Relaxed crystal structures

Sr3Ga2O6 (P21/c), relaxed in r2SCAN:
{"group": "P2_1/c", "cell": {"a": 6.297, "b": 5.304, "c": 11.273, "beta": 108.18}, "sites": [["Sr", "4e", 0.6736, 0.4988, 0.3628], ["Sr", "2d", 0.5, 0, 0.5], ["Ga", "4e", 0.8539, 0.976, 0.2321], ["O", "4e", 0.8687, 0.6261, 0.2076], ["O", "4e", 0.666, 0.0034, 0.3303], ["O", "4e", 0.6983, 0.095, 0.0784]]}

Sr3Ga2O6 (P21/c), relaxed in r2SCAN:
{"group": "P2_1/c", "cell": {"a": 6.649, "b": 4.797, "c": 11.104, "beta": 93.27}, "sites": [["Sr", "2a", 0, 0, 0], ["Sr", "4e", 0.3985, 0.0056, 0.6416], ["Ga", "4e", 0.1392, 0.0448, 0.2907], ["O", "4e", 0.1069, 0.0633, 0.7803], ["O", "4e", 0.2239, 0.5214, 0.9465], ["O", "4e", 0.329, 0.5105, 0.6784]]}

Ba3Ga2O6 (P21/c), relaxed in r2SCAN:
{"group": "P2_1/c", "cell": {"a": 7.009, "b": 5.052, "c": 11.582, "beta": 94.03}, "sites": [["Ba", "2a", 0, 0, 0], ["Ba", "4e", 0.3925, 0.0074, 0.6399], ["Ga", "4e", 0.135, 0.0418, 0.2885], ["O", "4e", 0.0966, 0.0893, 0.7744], ["O", "4e", 0.218, 0.522, 0.9386], ["O", "4e", 0.3145, 0.5152, 0.6812]]}
